Relaxed structures from a DFT study of one He atom in amorphous silicon oxycarbide with 9% C and no H (modelled as Si42C10O64)

They can include metastable forms, forms that only their symmetry keeps from distorting, and reference structures, such as a clean host or a free molecule. Many lattices were held, and may come from another functional. Learned potentials proposed many of the starting structures, and made any amorphous part.

A cell of the film with one added He (10 C, 1 He, 64 O and 42 Si atoms), relaxed in r2SCAN+rVV10:
117
Lattice="11.4653 -0.0098 0.0348 -0.0104 11.7536 -0.1837 0.0364 -0.1831 11.8966" pbc="T T T"
Si 0.841 6.25 -0.061
Si 11.244 8.86 -0.091
O 1.05 7.858 -0.028
Si 8.103 8.585 0.124
O 3.326 0.597 0.293
Si 2.523 3.942 0.339
Si 5.284 9.457 0.261
O 0.176 10.313 0.426
O 9.232 5.41 0.534
Si 5.55 3.931 0.603
O 1.1 3.323 0.834
Si 8.688 3.942 0.959
C 9.768 8.245 0.961
O 3.889 9.224 1.107
C 6.888 9.488 1.221
Si 9.96 6.457 1.543
C 3.872 3.918 1.6
C 7.85 1.139 1.68
C 0.246 5.871 1.675
C 7.003 4.064 1.789
Si 3.111 0.195 1.861
O 4.093 6.772 1.94
Si 0.341 10.872 1.919
O 11.14 0.576 2.023
Si 0.139 3.95 2.007
Si 7.464 11.156 2.015
C 9.913 3.226 2.129
O 9.05 10.795 2.212
O 1.924 10.966 2.157
O 4.525 11.404 2.211
Si 9.764 1.357 2.374
Si 3.724 8.281 2.419
O 6.771 6.847 2.49
Si 9.607 9.297 2.526
O 2.818 1.543 2.653
Si 6.94 2.458 2.745
Si 6.84 8.442 2.739
Si 3.869 5.39 2.755
O 2.125 8.105 2.866
Si 3.885 2.677 3.039
O 9.326 6.197 3.034
O 11.115 9.769 2.999
Si 6.711 5.357 3.135
Si 1.206 6.713 3.127
O 5.407 2.11 3.196
O 8.36 8.708 3.43
O 0.81 3.546 3.452
C 5.21 8.942 3.547
O 6.699 11.271 3.491
O 5.194 5.01 3.597
Si 5.139 10.775 3.566
Si 9.413 3.127 3.95
C 2.464 5.67 3.979
O 9.87 1.543 4.05
O 7.789 2.887 4.083
O 0.017 6.775 4.276
O 3.235 3.153 4.479
Si 10.057 6.003 4.484
Si 1.863 4.044 4.579
O 7.399 5.421 4.609
O 10.005 4.38 4.804
O 4.148 11.215 4.777
O 4.573 6.965 5.139
Si 5.465 8.27 5.245
Si 3.06 6.588 5.465
O 9.311 6.73 5.707
O 6.933 7.78 5.71
Si 7.73 6.38 5.865
O 2.133 7.89 5.881
O 1.117 4.086 6.037
He 5.659 3.529 6.181
Si 4.117 10.642 6.298
O 4.956 9.263 6.394
O 3.359 5.747 6.833
O 2.654 10.283 6.896
O 7.483 5.598 7.242
Si 1.964 8.838 7.221
O 4.995 -0.045 7.279
Si 0.875 4.442 7.609
O 0.446 9.156 7.692
O 1.234 5.988 8.041
O 10.813 4.529 8.197
Si 2.807 6.349 8.242
O 2.816 7.973 8.364
O 1.884 3.475 8.454
O 10.275 7.285 8.516
O 9.462 10.033 8.608
Si 5.776 0.04 8.664
O 6.605 1.421 8.689
Si 10.64 8.861 8.719
Si 7.443 5.336 8.833
O 6.85 10.615 8.777
O 4.55 3.05 8.852
Si 10.409 5.797 9.208
O 6.984 3.861 9.252
Si 3.204 3.756 9.366
O 3.439 5.395 9.379
O 6.351 6.386 9.418
Si 5.98 2.655 9.537
O 8.868 5.492 9.562
Si 8.24 10.514 9.633
O 4.54 0.194 9.726
O 11.065 8.955 10.256
O 11.341 5.768 10.58
O 8.282 0.151 10.746
O 8.232 9.263 10.657
O 2.999 3.082 10.831
Si 6.068 6.582 10.998
O 5.223 7.97 11.155
Si 4.744 0.457 11.314
C 5.891 2.048 11.378
O 5.424 10.759 11.506
O 8.61 2.748 11.557
O 5.532 5.136 11.575
Si 7.706 1.38 11.728
O 7.48 6.958 11.7
O 2.286 5.304 11.753

A cell of the film with one added He (10 C, 1 He, 64 O and 42 Si atoms), relaxed in r2SCAN+rVV10:
117
Lattice="11.4653 -0.0098 0.0348 -0.0104 11.7536 -0.1837 0.0364 -0.1831 11.8966" pbc="T T T"
Si 0.875 6.274 -0.059
Si 11.276 8.881 -0.092
O 1.083 7.883 -0.024
Si 8.136 8.603 0.123
O 3.36 0.619 0.293
Si 2.557 3.964 0.338
Si 5.317 9.476 0.259
O 0.201 10.336 0.424
O 9.265 5.429 0.534
Si 5.582 3.95 0.602
O 1.134 3.345 0.832
Si 8.722 3.961 0.959
C 9.8 8.264 0.96
O 3.923 9.242 1.106
C 6.921 9.507 1.22
Si 9.993 6.476 1.543
C 3.904 3.937 1.6
C 7.883 1.158 1.68
C 0.28 5.891 1.676
C 7.036 4.083 1.788
Si 3.144 0.215 1.86
O 4.127 6.79 1.94
Si 0.372 10.892 1.918
O 11.173 0.596 2.028
Si 0.173 3.97 2.007
Si 7.497 11.175 2.014
C 9.947 3.246 2.129
O 9.083 10.814 2.212
O 1.956 10.984 2.152
O 4.556 11.422 2.21
Si 9.797 1.377 2.376
Si 3.757 8.3 2.419
O 6.803 6.866 2.489
Si 9.64 9.315 2.525
O 2.849 1.561 2.655
Si 6.972 2.477 2.744
Si 6.873 8.46 2.737
Si 3.902 5.409 2.756
O 2.159 8.125 2.867
Si 3.917 2.696 3.038
O 9.36 6.217 3.034
O 11.148 9.786 2.997
Si 6.744 5.376 3.135
Si 1.239 6.734 3.128
O 5.439 2.128 3.193
O 8.393 8.726 3.429
O 0.844 3.567 3.452
C 5.244 8.961 3.547
O 6.732 11.29 3.49
O 5.227 5.028 3.598
Si 5.172 10.794 3.565
Si 9.444 3.148 3.951
C 2.498 5.691 3.979
O 9.901 1.564 4.052
O 7.82 2.907 4.083
O 0.05 6.795 4.277
O 3.269 3.175 4.478
Si 10.09 6.022 4.484
Si 1.896 4.066 4.579
O 7.432 5.44 4.609
O 10.037 4.399 4.805
O 4.181 11.235 4.777
O 4.606 6.985 5.138
Si 5.499 8.289 5.246
Si 3.093 6.61 5.466
O 9.344 6.749 5.707
O 6.965 7.798 5.714
Si 7.763 6.397 5.866
O 2.165 7.911 5.881
O 1.15 4.113 6.036
He 1.784 1.169 6.196
Si 4.151 10.662 6.298
O 4.99 9.283 6.394
O 3.393 5.771 6.835
O 2.688 10.303 6.894
O 7.516 5.612 7.241
Si 1.997 8.86 7.221
O 5.028 -0.024 7.278
Si 0.911 4.468 7.609
O 0.478 9.18 7.691
O 1.268 6.013 8.043
O 10.85 4.551 8.2
Si 2.841 6.375 8.244
O 2.849 7.998 8.365
O 1.924 3.501 8.451
O 10.31 7.307 8.513
O 9.495 10.054 8.608
Si 5.809 0.06 8.663
O 6.639 1.441 8.689
Si 10.673 8.882 8.718
O 4.591 3.079 8.85
Si 7.479 5.354 8.833
O 6.882 10.634 8.777
Si 10.444 5.82 9.209
O 7.027 3.878 9.256
Si 3.243 3.782 9.364
O 3.474 5.421 9.382
O 6.385 6.402 9.417
Si 6.017 2.676 9.537
O 8.904 5.517 9.563
Si 8.272 10.533 9.633
O 4.572 0.216 9.725
O 11.101 8.974 10.254
O 11.375 5.794 10.581
O 8.315 0.17 10.747
O 8.266 9.281 10.656
O 3.037 3.108 10.829
Si 6.1 6.6 10.996
O 5.255 7.989 11.153
Si 4.777 0.476 11.313
C 5.925 2.067 11.378
O 5.455 10.778 11.504
O 8.644 2.766 11.558
O 5.564 5.154 11.574
Si 7.74 1.399 11.728
O 7.512 6.976 11.7
O 2.321 5.328 11.755

A cell of the film with one added He (10 C, 1 He, 64 O and 42 Si atoms), relaxed in r2SCAN+rVV10:
117
Lattice="11.471 -0.129 0.153 -0.1281 11.8684 0.2918 0.1527 0.2932 11.757" pbc="T T T"
Si 3.911 5.388 0.281
O 10.333 5.03 0.414
O 3.36 6.883 0.439
O 7.382 7.133 0.365
Si 11.153 6.381 0.534
O 10.127 7.537 1.079
Si 3.751 8.247 1.207
O 6.825 0.225 1.365
O 8.419 3.694 1.434
O 0.85 6.315 1.469
O 4.156 4.654 1.72
O 5.298 8.071 1.744
He 0.636 3.363 1.844
Si 6.782 7.358 1.863
O 2.554 8.272 2.338
Si 8.265 4.659 2.748
Si 1.318 7.215 2.714
Si 9.714 7.348 2.661
C 6.656 5.706 2.787
O 9.498 5.725 2.869
Si 5.103 4.758 3.058
C 8.047 8.031 3.227
Si 6.85 11.725 3.248
O 8.268 10.913 3.39
O 0.036 11.428 3.519
O 5.527 3.309 3.648
C 11.3 7.963 3.555
O 5.637 10.625 3.591
O 1.802 6.047 3.739
O 8.468 3.589 3.949
Si 0.038 9.875 4.04
O 10.299 1.522 4.15
Si 6.865 6.862 4.22
O 4.278 5.487 4.279
Si 8.397 9.54 4.303
Si 0.095 0.692 4.432
C 7.174 1.106 4.473
O 5.634 7.935 4.467
Si 8.833 2.157 4.614
O 1.602 1.247 4.748
O 4.237 1.329 4.688
Si 2.959 6.196 4.846
Si 5.604 9.542 4.835
Si 5.592 2.229 4.864
O 1.465 9.895 4.916
O 3.035 7.796 5.111
C 9.986 9.467 5.224
Si 10.683 7.695 5.341
O 7.126 5.915 5.52
O 9.688 6.421 5.619
Si 2.938 1.249 5.673
C 7.159 9.82 5.711
Si 1.989 8.746 5.933
O 4.442 9.937 5.898
O 9.168 2.553 6.149
Si 7.199 11.638 6.14
O 2.463 5.591 6.27
O 11.131 11.724 6.317
O 5.384 2.982 6.38
Si 8.364 6.112 6.544
C 0.506 7.838 6.493
O 2.875 2.559 6.647
Si 9.923 10.682 6.614
O 8.669 11.699 6.837
O 3.254 11.982 7.094
O 5.981 11.968 7.142
O 0.04 5.224 7.223
Si 1.279 6.263 7.156
O 8.072 7.561 7.21
Si 7.073 8.8 7.282
O 5.526 8.209 7.443
O 2.744 9 7.369
Si 4.323 9.319 7.448
Si 4.179 2.901 7.577
Si 9.006 2.952 7.675
C 8.692 4.828 7.849
O 10.107 9.751 7.917
Si 4.627 11.959 8.044
Si 11.02 8.432 8.093
O 7.762 2.075 8.248
Si 10.311 5.524 8.398
O 10.326 2.585 8.59
O 3.572 4.006 8.637
O 1.85 6.655 8.642
O 10.205 7.125 8.637
O 7.362 9.665 8.651
C 4.843 1.585 8.787
C 4.646 10.374 8.983
O 0.562 9.029 9.078
Si 6.517 2.285 9.268
O 6.328 3.921 9.267
Si 7.598 4.945 9.356
O 7.215 6.5 9.561
O 1.204 3.329 9.666
Si 1.498 7.866 9.685
O 10.783 4.866 9.768
Si 6.246 9.928 9.811
Si 11.076 3.273 9.867
Si 2.733 3.732 10.022
O 2.755 8.723 10.143
Si 3.883 1.081 10.351
Si 3.439 10.151 10.429
O 5.861 8.5 10.504
O 2.747 11.651 10.453
O 7.032 1.724 10.718
O 8.346 4.49 10.704
O 0.619 7.202 10.825
O 3.179 2.418 10.863
Si 6.518 7.087 10.886
O 6.742 10.962 10.988
O 3.011 4.938 11.063
O 10.338 2.891 11.28
O 5.516 5.904 11.347
O 4.886 0.591 11.528
Si 6.492 0.444 11.571
Si 9.441 4.159 11.838
O 3.887 9.849 11.997

A cell of the film with one added He (10 C, 1 He, 64 O and 42 Si atoms), relaxed in r2SCAN+rVV10:
117
Lattice="11.471 -0.129 0.153 -0.1281 11.8684 0.2918 0.1527 0.2932 11.757" pbc="T T T"
Si 3.897 5.394 0.28
O 10.328 5.025 0.421
O 3.347 6.89 0.436
O 7.368 7.138 0.364
Si 11.143 6.38 0.537
He 9.559 10.624 0.455
O 10.116 7.535 1.08
Si 3.739 8.253 1.206
O 6.813 0.229 1.365
O 8.405 3.698 1.433
O 0.841 6.316 1.473
O 4.143 4.663 1.72
O 5.285 8.076 1.743
Si 6.769 7.363 1.862
O 2.542 8.276 2.338
Si 8.252 4.663 2.748
Si 1.307 7.219 2.716
Si 9.702 7.351 2.662
C 6.644 5.711 2.786
O 9.485 5.728 2.872
Si 5.09 4.765 3.058
C 8.035 8.036 3.227
Si 6.836 11.729 3.249
O 8.254 10.917 3.391
O 0.025 11.432 3.522
O 5.513 3.315 3.648
C 11.288 7.966 3.556
O 5.623 10.629 3.591
O 1.79 6.053 3.744
O 8.451 3.593 3.95
Si 0.024 9.88 4.041
O 10.285 1.528 4.152
Si 6.853 6.867 4.22
O 4.267 5.494 4.281
Si 8.384 9.544 4.303
Si 0.08 0.697 4.434
C 7.159 1.11 4.473
O 5.621 7.94 4.466
Si 8.818 2.161 4.614
O 1.587 1.252 4.749
O 4.222 1.336 4.686
Si 2.948 6.203 4.849
Si 5.59 9.547 4.835
Si 5.578 2.235 4.864
O 1.452 9.901 4.917
O 3.023 7.803 5.113
C 9.973 9.471 5.226
Si 10.67 7.699 5.342
O 7.114 5.92 5.52
O 9.676 6.425 5.62
Si 2.925 1.255 5.674
C 7.146 9.824 5.711
Si 1.975 8.752 5.935
O 4.429 9.942 5.899
O 9.154 2.558 6.148
Si 7.185 11.642 6.14
O 2.452 5.599 6.274
O 11.117 11.727 6.319
O 5.37 2.987 6.379
Si 8.351 6.117 6.544
C 0.493 7.843 6.495
O 2.862 2.564 6.648
Si 9.909 10.686 6.616
O 8.655 11.703 6.837
O 6.096 0.104 6.851
O 3.241 11.987 7.094
Si 1.267 6.268 7.158
O 8.058 7.565 7.21
Si 7.059 8.804 7.282
O 11.499 5.1 7.377
O 5.512 8.213 7.443
O 2.729 9.006 7.371
Si 4.309 9.324 7.449
Si 4.166 2.905 7.577
Si 8.993 2.957 7.675
C 8.68 4.833 7.85
O 10.093 9.754 7.918
Si 4.614 11.964 8.044
Si 11.006 8.436 8.095
O 7.749 2.079 8.248
Si 10.298 5.528 8.399
O 10.314 2.591 8.588
O 3.559 4.012 8.638
O 1.837 6.661 8.644
O 10.191 7.128 8.638
O 7.348 9.669 8.651
C 4.83 1.59 8.787
C 4.632 10.379 8.983
O 0.545 9.033 9.081
Si 6.505 2.289 9.269
O 6.317 3.926 9.27
Si 7.586 4.95 9.358
O 7.201 6.505 9.56
O 1.191 3.333 9.666
Si 1.484 7.871 9.688
O 10.77 4.869 9.769
Si 6.232 9.933 9.811
Si 11.063 3.276 9.866
Si 2.72 3.737 10.023
O 2.739 8.73 10.145
Si 3.871 1.086 10.352
Si 3.425 10.157 10.43
O 5.846 8.505 10.504
O 2.733 11.658 10.456
O 7.021 1.729 10.719
O 8.336 4.5 10.707
O 0.607 7.204 10.828
O 3.168 2.424 10.864
Si 6.504 7.092 10.884
O 6.728 10.967 10.988
O 2.996 4.943 11.063
O 10.323 2.893 11.278
O 5.502 5.909 11.345
O 4.874 0.597 11.528
Si 6.48 0.449 11.571
Si 9.43 4.161 11.839
O 3.874 9.856 11.998

A cell of the film with one added He (10 C, 1 He, 64 O and 42 Si atoms), relaxed in r2SCAN+rVV10:
117
Lattice="11.471 -0.129 0.153 -0.1281 11.8684 0.2918 0.1527 0.2932 11.757" pbc="T T T"
Si 3.9 5.404 0.277
O 10.323 5.044 0.415
O 3.348 6.9 0.433
O 7.371 7.149 0.363
Si 11.143 6.395 0.534
O 10.118 7.552 1.078
Si 3.74 8.262 1.204
O 6.815 0.24 1.363
O 8.408 3.71 1.431
O 0.839 6.326 1.47
O 4.146 4.674 1.717
O 5.287 8.084 1.741
Si 6.771 7.373 1.861
O 2.543 8.285 2.335
He 2.905 11.418 2.6
Si 8.254 4.674 2.746
Si 1.308 7.228 2.713
Si 9.704 7.363 2.66
C 6.646 5.721 2.785
O 9.487 5.74 2.868
Si 5.092 4.775 3.055
C 8.037 8.046 3.225
Si 6.84 11.74 3.246
O 8.26 10.928 3.388
O 0.021 11.442 3.518
O 5.516 3.325 3.645
C 11.29 7.977 3.554
O 5.63 10.638 3.588
O 1.792 6.061 3.739
O 8.455 3.604 3.947
Si 0.026 9.89 4.039
O 10.288 1.538 4.149
Si 6.855 6.877 4.218
O 4.269 5.503 4.278
Si 8.387 9.555 4.301
Si 0.082 0.707 4.43
C 7.163 1.121 4.47
O 5.624 7.95 4.465
Si 8.822 2.172 4.613
O 1.591 1.26 4.743
O 4.225 1.345 4.682
Si 2.95 6.212 4.846
Si 5.594 9.557 4.833
Si 5.581 2.244 4.861
O 1.453 9.912 4.915
O 3.024 7.813 5.108
C 9.976 9.481 5.224
Si 10.672 7.709 5.34
O 7.116 5.931 5.519
O 9.678 6.435 5.618
Si 2.928 1.264 5.669
C 7.149 9.835 5.709
Si 1.978 8.762 5.931
O 4.432 9.952 5.895
O 9.156 2.569 6.147
Si 7.188 11.653 6.138
O 2.455 5.609 6.271
O 11.12 11.739 6.316
O 5.373 2.996 6.376
Si 8.354 6.128 6.542
C 0.496 7.853 6.492
O 2.864 2.573 6.643
Si 9.912 10.697 6.613
O 6.098 0.115 6.847
O 8.658 11.714 6.835
O 3.244 11.997 7.09
Si 1.269 6.279 7.155
O 8.062 7.576 7.208
Si 7.063 8.815 7.28
O 11.501 5.111 7.374
O 5.516 8.224 7.44
O 2.733 9.014 7.367
Si 4.312 9.334 7.445
Si 4.168 2.915 7.573
Si 8.995 2.968 7.673
C 8.682 4.844 7.848
O 10.096 9.766 7.916
Si 4.616 11.974 8.041
Si 11.009 8.447 8.092
O 7.751 2.091 8.246
Si 10.301 5.54 8.397
O 10.315 2.601 8.588
O 3.561 4.021 8.633
O 1.838 6.67 8.642
O 10.194 7.14 8.635
O 7.351 9.681 8.649
C 4.832 1.6 8.784
C 4.635 10.39 8.98
O 0.55 9.044 9.076
Si 6.506 2.301 9.266
O 6.317 3.938 9.265
Si 7.587 4.961 9.355
O 7.205 6.516 9.558
O 1.193 3.345 9.661
Si 1.487 7.881 9.684
O 10.772 4.882 9.767
Si 6.235 9.944 9.809
Si 11.066 3.289 9.864
Si 2.723 3.748 10.019
O 2.743 8.74 10.14
Si 3.873 1.097 10.348
Si 3.428 10.167 10.427
O 5.851 8.517 10.502
O 2.736 11.668 10.451
O 7.02 1.742 10.717
O 8.336 4.507 10.703
O 0.609 7.219 10.826
O 3.168 2.434 10.86
Si 6.508 7.103 10.882
O 6.729 10.979 10.986
O 3 4.953 11.059
O 10.328 2.907 11.278
O 5.505 5.92 11.342
O 4.875 0.609 11.527
Si 6.481 0.461 11.569
Si 9.431 4.174 11.836
O 3.877 9.865 11.995

A cell of the film with one added He (10 C, 1 He, 64 O and 42 Si atoms), relaxed in r2SCAN+rVV10:
117
Lattice="11.471 -0.129 0.153 -0.1281 11.8684 0.2918 0.1527 0.2932 11.757" pbc="T T T"
Si 3.905 5.38 0.3
O 10.33 5.016 0.44
O 7.375 7.124 0.385
O 3.355 6.875 0.459
Si 11.147 6.37 0.555
O 10.12 7.524 1.1
Si 3.748 8.24 1.226
O 6.818 0.213 1.385
O 8.415 3.682 1.455
O 0.846 6.306 1.488
O 4.151 4.648 1.74
O 5.293 8.06 1.765
Si 6.777 7.347 1.884
O 2.547 8.27 2.353
Si 1.316 7.208 2.731
Si 9.709 7.335 2.683
Si 8.26 4.646 2.769
C 6.652 5.694 2.807
O 9.494 5.713 2.893
Si 5.098 4.748 3.078
C 8.042 8.019 3.248
Si 6.841 11.712 3.268
O 8.26 10.9 3.41
O 0.031 11.415 3.54
C 11.296 7.95 3.576
O 5.63 10.611 3.61
O 5.519 3.297 3.666
O 1.81 6.042 3.751
O 8.46 3.576 3.971
Si 0.032 9.863 4.061
O 10.283 1.498 4.169
Si 6.86 6.85 4.241
O 4.278 5.476 4.304
Si 8.39 9.528 4.323
Si 0.084 0.678 4.453
C 7.163 1.093 4.493
O 5.628 7.922 4.488
Si 8.822 2.142 4.635
He 0.083 4.054 4.637
O 4.224 1.321 4.705
O 1.589 1.238 4.769
Si 5.582 2.217 4.883
Si 2.958 6.189 4.867
Si 5.597 9.53 4.856
O 1.459 9.885 4.937
O 3.032 7.789 5.134
C 9.98 9.455 5.245
Si 10.677 7.683 5.362
O 7.122 5.903 5.541
O 9.684 6.408 5.641
Si 2.928 1.24 5.693
C 7.153 9.808 5.731
O 4.436 9.926 5.919
Si 1.983 8.737 5.955
O 9.163 2.54 6.168
Si 7.19 11.626 6.16
O 2.455 5.583 6.288
O 11.124 11.709 6.339
O 5.375 2.97 6.398
C 0.5 7.828 6.515
Si 8.359 6.1 6.565
Si 9.915 10.669 6.635
O 2.866 2.55 6.667
O 8.661 11.687 6.856
O 3.246 11.973 7.114
Si 1.274 6.254 7.178
O 8.065 7.549 7.23
O 5.973 11.956 7.162
Si 7.066 8.788 7.302
O 11.507 5.086 7.402
O 2.737 8.991 7.392
O 5.519 8.197 7.463
Si 4.317 9.308 7.469
Si 4.171 2.89 7.596
Si 9 2.94 7.695
C 8.688 4.817 7.871
O 10.096 9.738 7.938
Si 11.012 8.422 8.114
Si 4.619 11.949 8.063
O 7.755 2.064 8.267
Si 10.305 5.513 8.421
O 10.32 2.574 8.611
O 3.566 3.998 8.656
O 1.846 6.648 8.663
O 10.198 7.113 8.659
O 7.354 9.654 8.67
C 4.836 1.575 8.806
C 4.639 10.364 9.003
O 0.554 9.021 9.097
Si 6.511 2.274 9.287
O 6.323 3.91 9.288
Si 7.593 4.933 9.378
O 7.211 6.489 9.582
O 1.198 3.32 9.684
Si 1.491 7.857 9.706
O 10.774 4.855 9.791
Si 6.239 9.917 9.831
Si 11.07 3.261 9.887
Si 2.728 3.724 10.041
O 2.744 8.716 10.168
Si 3.877 1.072 10.37
Si 3.432 10.143 10.45
O 5.854 8.489 10.523
O 2.74 11.643 10.474
O 7.027 1.712 10.737
O 8.341 4.479 10.727
O 0.609 7.192 10.844
O 3.174 2.411 10.882
Si 6.512 7.076 10.905
O 6.735 10.95 11.009
O 3.004 4.93 11.082
O 10.334 2.879 11.302
O 5.509 5.893 11.365
O 4.88 0.583 11.547
Si 6.486 0.433 11.591
Si 9.437 4.146 11.859
O 3.887 9.842 12.016

A cell of the film with one added He (10 C, 1 He, 64 O and 42 Si atoms), relaxed in r2SCAN+rVV10:
117
Lattice="11.471 -0.129 0.153 -0.1281 11.8684 0.2918 0.1527 0.2932 11.757" pbc="T T T"
Si 3.901 5.41 0.264
O 7.371 7.154 0.349
O 10.33 5.045 0.405
O 3.35 6.906 0.421
Si 11.146 6.399 0.522
O 10.119 7.555 1.065
Si 3.742 8.268 1.192
O 6.818 0.247 1.35
O 8.408 3.716 1.418
O 0.843 6.333 1.457
O 4.146 4.68 1.705
O 5.289 8.091 1.727
Si 6.773 7.378 1.847
O 2.546 8.292 2.324
Si 9.705 7.368 2.647
Si 8.255 4.68 2.732
Si 1.31 7.235 2.701
C 6.647 5.728 2.772
O 9.488 5.746 2.856
Si 5.093 4.781 3.043
C 8.039 8.053 3.211
Si 6.84 11.747 3.233
O 8.259 10.934 3.374
C 11.292 7.983 3.54
O 0.027 11.448 3.503
O 5.516 3.33 3.632
O 5.628 10.646 3.575
O 1.794 6.069 3.728
O 8.455 3.61 3.934
Si 0.029 9.896 4.024
O 10.289 1.544 4.133
Si 6.856 6.884 4.205
O 4.27 5.508 4.266
Si 8.388 9.561 4.287
Si 0.084 0.714 4.415
C 7.163 1.127 4.457
O 5.624 7.957 4.45
Si 8.823 2.178 4.598
O 1.591 1.268 4.732
O 4.225 1.352 4.672
Si 5.581 2.251 4.849
Si 2.952 6.218 4.834
Si 5.594 9.564 4.82
O 1.456 9.917 4.901
O 3.027 7.819 5.098
C 9.977 9.488 5.209
Si 10.674 7.716 5.327
O 7.117 5.938 5.505
O 9.68 6.442 5.604
Si 2.928 1.271 5.659
C 7.15 9.841 5.695
Si 1.98 8.769 5.919
O 4.433 9.959 5.883
O 9.16 2.576 6.132
Si 7.189 11.659 6.124
O 2.455 5.614 6.258
O 11.12 11.745 6.3
O 5.373 3.004 6.364
Si 8.355 6.135 6.528
C 0.497 7.86 6.479
O 2.864 2.579 6.634
Si 9.913 10.703 6.598
O 3.372 0.135 6.788
O 6.099 0.121 6.834
O 8.659 11.72 6.821
Si 1.27 6.285 7.143
O 8.064 7.584 7.194
Si 7.064 8.821 7.266
O 11.502 5.118 7.363
O 5.517 8.231 7.427
O 2.734 9.024 7.356
Si 4.314 9.341 7.433
Si 4.169 2.922 7.561
Si 8.996 2.976 7.658
C 8.683 4.851 7.834
O 10.097 9.772 7.901
Si 4.618 11.981 8.029
Si 11.01 8.454 8.078
O 7.752 2.097 8.229
Si 10.301 5.547 8.384
O 10.315 2.611 8.573
O 3.562 4.028 8.622
O 1.84 6.678 8.629
O 10.195 7.147 8.622
O 7.353 9.686 8.635
He 0.421 0.281 8.747
C 4.835 1.607 8.771
C 4.638 10.396 8.968
O 0.55 9.051 9.064
Si 6.509 2.307 9.252
O 6.321 3.943 9.254
Si 7.589 4.968 9.341
O 7.204 6.523 9.543
O 1.193 3.35 9.65
Si 1.488 7.889 9.672
O 10.774 4.89 9.754
Si 6.238 9.95 9.796
Si 11.065 3.296 9.851
Si 2.723 3.753 10.007
O 2.743 8.748 10.129
Si 3.876 1.103 10.336
Si 3.431 10.173 10.415
O 2.741 11.674 10.442
O 5.851 8.523 10.49
O 7.027 1.746 10.701
O 8.339 4.518 10.691
O 3.17 2.44 10.847
O 0.611 7.224 10.813
Si 6.507 7.108 10.869
O 2.999 4.959 11.048
O 6.734 10.983 10.974
O 10.327 2.912 11.264
O 5.505 5.925 11.329
O 4.88 0.616 11.513
Si 6.486 0.467 11.555
Si 9.433 4.18 11.823
O 3.879 9.872 11.983

A cell of the film with one added He (10 C, 1 He, 64 O and 42 Si atoms), relaxed in r2SCAN+rVV10:
117
Lattice="11.7218 -0.2661 -0.0354 -0.2665 11.6506 -0.3247 -0.0356 -0.3248 11.7668" pbc="T T T"
Si 9.349 10.247 -0.11
O 9.823 6.557 0.362
O 7.288 6.34 0.945
Si 1.515 8.665 0.968
Si 8.967 3.237 1.126
O 10.183 2.16 1.188
O 1.457 10.217 1.393
Si 6.446 1.573 1.508
O 2.943 8.049 1.515
O 9.257 10.094 1.507
Si 1.718 0.157 1.553
Si 8.809 6.284 1.631
O 0.257 7.965 1.711
O 7.62 2.622 1.755
O 6.931 0.139 2.06
O 0.387 0.864 2.129
O 2.931 0.842 2.31
Si 11.166 1.828 2.406
O 5.177 2.035 2.391
C 9.214 4.604 2.429
O 0.118 3.55 2.824
C 9.25 7.553 2.905
Si 8.685 9.422 2.882
Si 11.127 7.446 3.036
O 7.051 9.673 3.011
Si 3.321 8.028 3.096
Si 6.255 11.094 3.146
Si 4.163 1.127 3.281
O 4.632 11.336 3.264
Si 10.884 4.466 3.422
O 11.546 5.937 3.537
O 10.145 1.381 3.576
O 4.795 8.453 3.626
O 2.963 6.592 3.751
O 2.42 9.152 3.757
O 6.848 7.052 3.911
O 9.242 10.296 4.142
Si 8.488 4.008 4.181
O -0.135 8.802 4.172
O 1.127 11.224 4.286
O 7.626 2.64 4.36
Si 8.378 6.861 4.449
O 3.72 1.993 4.588
Si 1.178 9.63 4.598
O 7.021 0.167 4.841
Si 5.717 7.805 4.793
C 10.176 3.772 4.999
Si 10.449 1.986 5.06
O 0.296 1.877 5.337
O 2.829 4.533 5.264
Si 3.125 6.13 5.31
O 5.337 3.934 5.353
Si 7.59 1.503 5.537
C 8.017 5.296 5.492
O 8.988 7.944 5.477
Si 3.847 3.291 5.559
Si 9.396 10.919 5.638
Si 0.759 0.414 5.823
C 4.856 6.628 5.9
O 6.538 8.745 5.887
O 10.976 10.877 5.992
Si 6.097 5.194 6.091
C 9.275 1.07 6.16
O 1.453 9.467 6.171
O 2.056 6.932 6.279
He 4.626 -0.151 6.644
Si 9.565 4.55 6.575
Si 8.024 8.594 6.592
O 6.676 2.094 6.751
O 8.596 10.083 6.803
O 1.725 0.611 7.083
O 3.533 2.882 7.097
Si 2.028 8.341 7.15
O 10.86 5.261 7.368
O 3.597 8.65 7.52
Si 4.593 7.372 7.598
O 8.223 7.486 7.777
Si 9.682 1.657 7.867
C 6.257 4.876 7.931
Si 7.037 3.155 7.954
C 8.893 3.381 7.964
O 1.345 4.09 8.037
O 11.318 1.578 8.063
Si 2.683 3.242 8.441
O 3.775 6.223 8.434
Si 0.974 1.019 8.459
O 5.944 7.557 8.497
O 1.118 8.419 8.48
Si 0.147 5.017 8.619
Si 7.206 6.448 8.554
O 0.434 11.325 9
O 9.071 0.764 9.089
Si 4.76 5.147 9.146
O 2.063 1.956 9.207
O 6.462 2.411 9.289
O 1.004 6.099 9.449
O 3.77 3.905 9.46
Si 9.205 4.053 9.709
O 10.841 4.183 9.738
Si 0.619 7.617 9.792
O 10.724 7.366 9.904
C 8.185 5.775 10.017
O 5.393 5.866 10.5
Si 9.458 1.001 10.671
Si 9.384 7.031 10.749
O 11.082 0.942 10.799
Si 6.863 2.5 10.847
Si 0.291 -0.118 10.874
C 8.71 2.72 11.011
O 1.358 8.132 11.137
O 8.724 8.514 11.054
O 10.877 10.05 11.167
Si 6.776 5.417 11.263
O 8.878 -0.341 11.46
O 6.352 3.873 11.534
O 1.645 0.117 11.724
O 6.181 1.266 11.661
